Relaxed structures from a DFT study of TaF5 adsorbed on bare CoSi2(111), ending in a Si-Co-Si trilayer

They can include metastable forms and reference structures, such as a clean host or a free molecule. Learned potentials proposed many of the starting structures, and made any amorphous part.

A slab (Co27F5Si54Ta), relaxed in rev-vdW-DF2 with the first 27 atoms held:
87
Lattice="11.3464 0 0 -5.6732 9.8263 0 0 0 29.2262" pbc="T T F"
Si 0 0 5.039
Si 3.782 0 5.039
Si 7.564 0 5.039
Si -1.891 3.275 5.039
Si 1.891 3.275 5.039
Si 5.673 3.275 5.039
Si -3.782 6.551 5.039
Si 0 6.551 5.039
Si 3.782 6.551 5.039
Co 0 2.184 5.811
Co 3.782 2.184 5.811
Co 7.565 2.184 5.811
Co -1.891 5.459 5.811
Co 1.891 5.459 5.811
Co 5.673 5.459 5.811
Co -3.782 8.735 5.811
Co 0 8.735 5.811
Co 3.782 8.735 5.811
Si 1.891 1.091 6.583
Si 5.673 1.091 6.583
Si 9.455 1.091 6.583
Si 0 4.367 6.583
Si 3.782 4.367 6.583
Si 7.564 4.367 6.583
Si -1.891 7.642 6.583
Si 1.891 7.642 6.583
Si 5.673 7.642 6.583
Si 0.002 2.195 8.109
Si 3.785 2.198 8.103
Si 7.569 2.195 8.11
Si -1.888 5.472 8.088
Si 1.865 5.452 8.104
Si 5.705 5.453 8.104
Si -3.773 8.722 8.103
Si -0.002 8.721 8.103
Si 3.786 8.736 8.113
Co 1.903 1.094 8.908
Co 5.669 1.094 8.907
Co 9.46 1.114 8.947
Co -0.03 4.362 8.934
Co 3.786 4.388 8.886
Co 7.603 4.363 8.934
Co -1.886 7.644 8.918
Co 1.891 7.628 8.907
Co 5.683 7.627 8.908
Si 1.892 3.285 9.634
Si 5.681 3.285 9.63
Si -5.657 9.82 9.62
Si 1.884 9.821 9.618
Si -3.768 6.548 9.723
Si -0.003 6.548 9.723
Si 3.788 6.554 9.706
Si -1.886 9.817 9.709
Si -1.885 3.275 9.807
Si 1.925 1.085 11.229
Si 5.658 1.085 11.228
Si 3.79 4.395 11.193
Si 1.893 7.614 11.217
Si 5.689 7.615 11.217
Si -1.882 7.655 11.221
Si 9.465 1.129 11.289
Si -0.03 4.372 11.257
Si 7.611 4.372 11.258
Co 0.013 -0.001 11.895
Co 1.895 3.291 11.909
Co 5.683 3.292 11.904
Co 1.894 9.825 11.892
Co 3.791 0.006 12.039
Co -3.766 6.549 12.037
Co -0.001 6.549 12.037
Co 3.789 6.546 12.029
Co -1.885 3.262 12.314
Si 3.788 2.217 12.645
Si 3.788 8.733 12.616
Si 0.072 2.161 12.687
Si 7.503 2.16 12.681
Si -1.884 5.507 12.733
Si 1.896 5.456 12.691
Si 5.678 5.456 12.69
Si -3.784 8.729 12.687
Si 0.014 8.729 12.686
F 0.141 2.065 14.39
F 7.426 2.069 14.384
Ta 9.457 3.161 14.793
F -0.566 4.305 15.425
F 8.133 4.309 15.419
F 9.454 1.568 15.773

A slab (Co27F5Si54Ta), relaxed in vdW-DF2 with the first 27 atoms held:
87
Lattice="11.6053 0 0 -5.8027 10.0505 0 0 0 29.8932" pbc="T T F"
Si 0 0 5.154
Si 3.869 0 5.154
Si 7.737 0 5.154
Si -1.934 3.35 5.154
Si 1.934 3.35 5.154
Si 5.802 3.35 5.154
Si -3.869 6.7 5.154
Si 0 6.7 5.154
Si 3.869 6.7 5.154
Co 0 2.234 5.944
Co 3.869 2.234 5.944
Co 7.737 2.234 5.944
Co -1.934 5.584 5.944
Co 1.934 5.584 5.944
Co 5.802 5.584 5.944
Co -3.869 8.934 5.944
Co 0 8.934 5.944
Co 3.869 8.934 5.944
Si 1.934 1.116 6.733
Si 5.802 1.116 6.733
Si 9.671 1.116 6.733
Si 0 4.466 6.733
Si 3.869 4.466 6.733
Si 7.737 4.466 6.733
Si -1.934 7.817 6.733
Si 1.934 7.817 6.733
Si 5.802 7.817 6.733
Si 0.01 2.243 8.292
Si 7.739 2.243 8.292
Si 3.873 2.261 8.286
Si -1.928 5.606 8.262
Si 1.899 5.57 8.284
Si 5.849 5.572 8.285
Si -3.859 8.92 8.285
Si 0.003 8.919 8.285
Si 3.876 8.935 8.298
Co 1.955 1.121 9.114
Co 5.793 1.121 9.111
Co -0.04 4.459 9.147
Co 3.875 4.502 9.085
Co 7.791 4.459 9.149
Co -1.927 7.822 9.125
Co 1.939 7.794 9.114
Co 5.815 7.794 9.115
Co 9.677 1.139 9.163
Si 1.943 3.365 9.843
Si 5.806 3.364 9.837
Si -5.777 10.04 9.821
Si 1.919 10.041 9.817
Si 3.877 6.706 9.949
Si -1.927 10.041 9.941
Si -3.851 6.7 9.957
Si 0 6.699 9.957
Si -1.925 3.343 10.071
Si 1.989 1.106 11.502
Si 5.783 1.106 11.501
Si -0.04 4.475 11.533
Si 3.883 4.497 11.459
Si 7.81 4.475 11.536
Si -1.918 7.84 11.482
Si 1.941 7.783 11.487
Si 5.828 7.785 11.487
Si 9.689 1.164 11.578
Co 0.019 0.003 12.142
Co 7.748 0.001 12.135
Co 1.937 3.371 12.161
Co 5.828 3.372 12.153
Co 3.885 0.006 12.321
Co -3.836 6.699 12.321
Co -0.003 6.698 12.32
Co 3.883 6.695 12.321
Co -1.92 3.329 12.679
Si 3.878 8.931 12.924
Si 0.09 2.207 12.983
Si 7.67 2.205 12.974
Si 3.878 2.274 12.954
Si 1.944 5.586 13.008
Si 5.812 5.587 13.006
Si -3.869 8.93 13.001
Si 0.022 8.927 13
Si -1.922 5.63 13.062
F 0.204 2.084 14.696
F 7.549 2.082 14.684
Ta 9.684 3.192 15.169
F -0.557 4.33 15.82
F 8.314 4.325 15.818
F 9.676 1.486 16.009
